Relaxed crystal structures

LaMg11Rh (C2/m), relaxed in r2SCAN:
{"group": "C2/m", "cell": {"a": 5.688, "b": 14.277, "c": 7.705, "beta": 110.46}, "sites": [["La", "2a", 0, 0, 0], ["Mg", "2c", 0, 0, 0.5], ["Mg", "4e", 0.25, 0.25, 0], ["Mg", "8j", 0.0964, 0.3971, 0.2259], ["Mg", "8j", 0.1977, 0.1673, 0.3626], ["Rh", "2d", 0, 0.5, 0.5]]}

Mg6Rh5Cu (Immm), relaxed in r2SCAN:
{"group": "Immm", "cell": {"a": 4.346, "b": 6.244, "c": 13.05}, "sites": [["Mg", "4g", 0, 0.2423, 0], ["Mg", "8l", 0, 0.2538, 0.331], ["Rh", "2b", 0, 0.5, 0.5], ["Rh", "4i", 0, 0, 0.1669], ["Rh", "4j", 0.5, 0, 0.3397], ["Cu", "2c", 0.5, 0.5, 0]]}

Mg6RhAg5 (Immm), relaxed in r2SCAN:
{"group": "Immm", "cell": {"a": 4.607, "b": 6.551, "c": 13.852}, "sites": [["Mg", "4g", 0, 0.2339, 0], ["Mg", "8l", 0, 0.2578, 0.3401], ["Rh", "2b", 0, 0.5, 0.5], ["Ag", "2c", 0.5, 0.5, 0], ["Ag", "4i", 0, 0, 0.1711], ["Ag", "4j", 0.5, 0, 0.3314]]}

PrMg2Rh (Cmcm), relaxed in r2SCAN:
{"group": "Cmcm", "cell": {"a": 4.192, "b": 10.372, "c": 8.335}, "sites": [["Pr", "4c", 0, 0.062, 0.25], ["Mg", "8f", 0, 0.3431, 0.0568], ["Rh", "4c", 0, 0.7715, 0.25]]}

Mg2RhAg (P4/mmm), relaxed in r2SCAN:
{"group": "P4/mmm", "cell": {"a": 3.183, "c": 6.427}, "sites": [["Mg", "2g", 0, 0, 0.2252], ["Rh", "1c", 0.5, 0.5, 0], ["Ag", "1d", 0.5, 0.5, 0.5]]}

Mg6Rh5Au (Cmmm), relaxed in r2SCAN:
{"group": "Cmmm", "cell": {"a": 4.392, "b": 13.17, "c": 6.249}, "sites": [["Mg", "4k", 0, 0, 0.2403], ["Mg", "8n", 0, 0.3297, 0.2457], ["Rh", "2b", 0.5, 0, 0], ["Rh", "4i", 0, 0.1656, 0], ["Rh", "4j", 0, 0.1646, 0.5], ["Au", "2c", 0.5, 0, 0.5]]}

Mg6NiRh5 (Immm), relaxed in r2SCAN:
{"group": "Immm", "cell": {"a": 4.346, "b": 6.174, "c": 13.042}, "sites": [["Mg", "4g", 0, 0.2507, 0], ["Mg", "8l", 0, 0.2497, 0.3332], ["Ni", "2b", 0, 0.5, 0.5], ["Rh", "2c", 0.5, 0.5, 0], ["Rh", "4i", 0, 0, 0.1637], ["Rh", "4j", 0.5, 0, 0.3333]]}

LaMg3Rh (P21/m), relaxed in r2SCAN:
{"group": "P2_1/m", "cell": {"a": 5.503, "b": 6.034, "c": 7.374, "beta": 107.66}, "sites": [["La", "2e", 0.0893, 0.25, 0.4037], ["Mg", "2e", 0.0336, 0.25, 0.8868], ["Mg", "4f", 0.4801, 0.5036, 0.2028], ["Rh", "2e", 0.6733, 0.25, 0.5218]]}

ThMg4Rh2 (P42/mnm), relaxed in r2SCAN:
{"group": "P4_2/mnm", "cell": {"a": 8.795, "c": 3.701}, "sites": [["Th", "2a", 0, 0, 0], ["Mg", "8i", 0.1621, 0.605, 0], ["Rh", "4f", 0.3372, 0.3372, 0]]}

Mg5RhPb (P4/mmm), relaxed in r2SCAN:
{"group": "P4/mmm", "cell": {"a": 4.529, "c": 7.205}, "sites": [["Mg", "1a", 0, 0, 0], ["Mg", "4i", 0, 0.5, 0.3028], ["Rh", "1b", 0, 0, 0.5], ["Pb", "1c", 0.5, 0.5, 0]]}

CeMg4Rh2 (P42/mnm), relaxed in r2SCAN:
{"group": "P4_2/mnm", "cell": {"a": 7.812, "c": 4.756}, "sites": [["Ce", "2a", 0, 0, 0], ["Mg", "8i", 0.1696, 0.5698, 0], ["Rh", "4f", 0.2103, 0.2103, 0]]}

LiMg6Rh2 (P42/mnm), relaxed in r2SCAN:
{"group": "P4_2/mnm", "cell": {"a": 8.383, "c": 4.383}, "sites": [["Li", "2a", 0, 0, 0], ["Mg", "4f", 0.3695, 0.3695, 0], ["Mg", "8i", 0.0315, 0.316, 0], ["Rh", "4g", 0.2977, 0.7023, 0]]}
